Relaxed structures from a DFT study of the aqueous oxidation of the Si-P bond of SiH2(OH)-PH2 (a cluster model of phosphorus-doped silicon) by H2O2; 3 further explicit waters, multistep oxidation

They can include metastable forms and fragments. Learned potentials proposed many of the starting structures.

The reactants' complex (13 H, 6 O, 1 P and 1 Si atoms, singlet), relaxed in B3LYP-D4 in a continuum of water:
21
pbc="F F F"
O -1.752 -0.257 -0.622
Si -1.289 0.972 -1.63
P 0.85 1.572 -1.174
O 1.346 1.608 2.137
O 1.002 0.229 2.365
O -0.278 -2.442 -0.67
O 2.015 -1.512 0.461
O -1.634 0.261 2.081
H -1.224 -1.113 -0.669
H -2.163 2.127 -1.325
H -1.454 0.57 -3.05
H 0.907 2.617 -2.134
H 1.477 0.589 -1.983
H 1.321 1.684 1.153
H -0.002 0.226 2.305
H -0.086 -2.75 -1.569
H 0.593 -2.137 -0.303
H 2.532 -1 -0.179
H 1.693 -0.849 1.117
H -1.759 0.046 1.126
H -2.095 -0.442 2.565

The products' complex (13 H, 6 O, 1 P and 1 Si atoms, singlet), relaxed in B3LYP-D4 in a continuum of water:
21
pbc="F F F"
O -0.11 0.43 2.039
Si -0.193 -1.202 1.91
P -2.291 1.364 -0.429
O -1.612 0.209 -1.134
O -0.367 -1.676 0.334
O 1.883 -1.947 -1.255
O 1.594 1.777 0.491
O 1.049 0.637 -1.925
H 1.466 1.388 -0.414
H -1.363 -1.602 2.723
H 1.035 -1.884 2.381
H -3.289 1.978 -1.203
H -2.934 1.002 0.767
H 0.563 0.929 1.494
H 0.09 0.511 -1.754
H -1.421 2.407 -0.071
H 1.086 -1.99 -0.677
H 2.528 1.63 0.704
H -0.889 -1.059 -0.246
H 1.751 -2.637 -1.923
H 1.425 -0.265 -1.812

An intermediate (13 H, 6 O, 1 P and 1 Si atoms, singlet), relaxed in B3LYP-D4 in a continuum of water:
21
pbc="F F F"
O 0.188 0.693 -2.293
Si 0.166 -0.912 -2.012
P -1.616 -1.452 -0.667
O 0.702 2.271 -0.292
O -1.565 -0.886 0.751
O 2.539 0.71 1.033
O -1.542 1.803 1.23
O 0.738 -0.961 2.216
H 0.394 1.332 -1.529
H -0.067 -1.634 -3.282
H 1.357 -1.416 -1.291
H -1.72 -2.862 -0.679
H -2.788 -1.063 -1.353
H -0.106 2.185 0.272
H 1.018 -1.886 2.286
H 3.042 0.204 0.376
H 1.924 0.051 1.447
H -2.348 2.199 0.866
H 1.402 1.771 0.197
H -1.624 0.835 1.045
H -0.092 -0.982 1.679

An intermediate (13 H, 6 O, 1 P and 1 Si atoms, singlet), relaxed in B3LYP-D4 in a continuum of water:
21
pbc="F F F"
O -0.957 1.496 0.581
Si -1.151 0.657 1.909
P 0.582 -0.899 2.08
O -1.378 0.223 -1.749
O 0.801 -1.84 0.835
O -1.099 -2.201 -0.743
O 1.504 1.952 -0.337
O 1.206 0.662 -2.724
H 0.593 1.801 0.05
H -0.961 1.358 3.208
H -2.35 -0.217 1.986
H 1.812 -0.253 2.288
H 0.443 -1.692 3.237
H -1.271 0.732 -0.896
H -0.01 -2.003 0.176
H -1.238 -1.311 -1.196
H -0.839 -2.821 -1.443
H 2.116 1.514 0.274
H 1.41 1.152 -1.886
H 1.314 1.315 -3.431
H -0.525 0.374 -2.218

An intermediate (13 H, 6 O, 1 P and 1 Si atoms, singlet), relaxed in B3LYP-D4 in a continuum of water:
21
pbc="F F F"
O -0.973 1.279 -3.153
Si -0.258 1.38 -1.589
P -0.176 -0.921 -1.44
O 0.461 1.485 0.352
O 2.572 -0.171 0.752
O -0.645 -1.909 2.085
O -1.344 0.712 2.147
O 0.568 -1.652 -0.319
H -0.395 1.019 -3.886
H -1.408 2.059 -0.967
H 1.033 2.024 -1.908
H -1.528 -1.329 -1.511
H 0.289 -1.327 -2.711
H -0.202 1.227 1.058
H 1.946 -0.855 0.405
H -0.218 -1.88 1.19
H -1.378 -2.537 1.999
H -1.15 -0.26 2.214
H 2.708 -0.396 1.685
H 1.297 0.988 0.56
H -1.201 1.065 3.038

An intermediate (13 H, 6 O, 1 P and 1 Si atoms, singlet), relaxed in B3LYP-D4 in a continuum of water:
21
pbc="F F F"
O -0.63 1.207 0.836
Si -1.46 -0.254 0.519
P -1.747 0.485 -1.898
O -0.443 0.545 -2.75
O 1.902 0.031 -1.755
O -1.069 -0.937 2.067
O 1.939 0.672 0.661
O 1.628 -1.364 2.208
H -0.815 1.952 0.244
H -0.771 -1.363 -0.191
H -2.94 -0.215 0.613
H -2.633 -0.463 -2.496
H -2.524 1.644 -2.205
H 0.979 0.239 -2.133
H 2.529 0.551 -2.282
H -1.347 -0.427 2.845
H 0.635 -1.311 2.226
H 1.975 0.392 -0.362
H 1.001 1.022 0.789
H 1.834 -2.231 1.824
H 1.958 -0.176 1.239

An intermediate (13 H, 6 O, 1 P and 1 Si atoms, singlet), relaxed in B3LYP-D4 in a continuum of water:
21
pbc="F F F"
O 1.483 -1.154 0.623
Si 0.241 -1.877 -0.324
P -1.971 -1.239 -0.195
O 1.783 -0.129 -1.882
O 0.415 -0.338 -1.431
O 1.607 1.438 1.439
O -0.023 1.939 -0.478
O -2.422 1.999 0.545
H 1.772 -1.719 1.355
H 0.009 -2.991 0.704
H 0.702 -2.729 -1.458
H -2.501 -2.553 -0.19
H -2.27 -0.958 -1.553
H 2.282 -0.174 -1.042
H 0.078 0.982 -0.917
H 2.507 1.771 1.303
H 1.638 0.477 1.193
H 0.63 1.889 0.309
H -0.956 2.002 -0.082
H -2.587 1.036 0.623
H -2.416 2.327 1.459

An intermediate (13 H, 6 O, 1 P and 1 Si atoms, singlet), relaxed in B3LYP-D4 in a continuum of water:
21
pbc="F F F"
O -0.532 0.862 0.918
Si -1.919 0.229 -0.523
P -0.335 -1.245 -1.256
O -3.619 -1.456 -1.65
O -3.19 -0.067 -1.718
O 0.595 -1.082 2.388
O 1.824 1.853 -0.066
O 2.924 -0.453 1.095
H -0.19 0.135 1.512
H -1.896 1.659 -0.91
H -2.659 -0.226 0.674
H 0.678 -0.276 -1.476
H -0.76 -1.291 -2.611
H -3.287 -1.815 -2.493
H 0.28 1.295 0.553
H 0.293 -1.944 2.061
H 1.485 -0.949 1.975
H 1.859 1.869 -1.036
H 2.133 2.729 0.217
H 3.674 -0.221 1.663
H 2.642 0.394 0.682
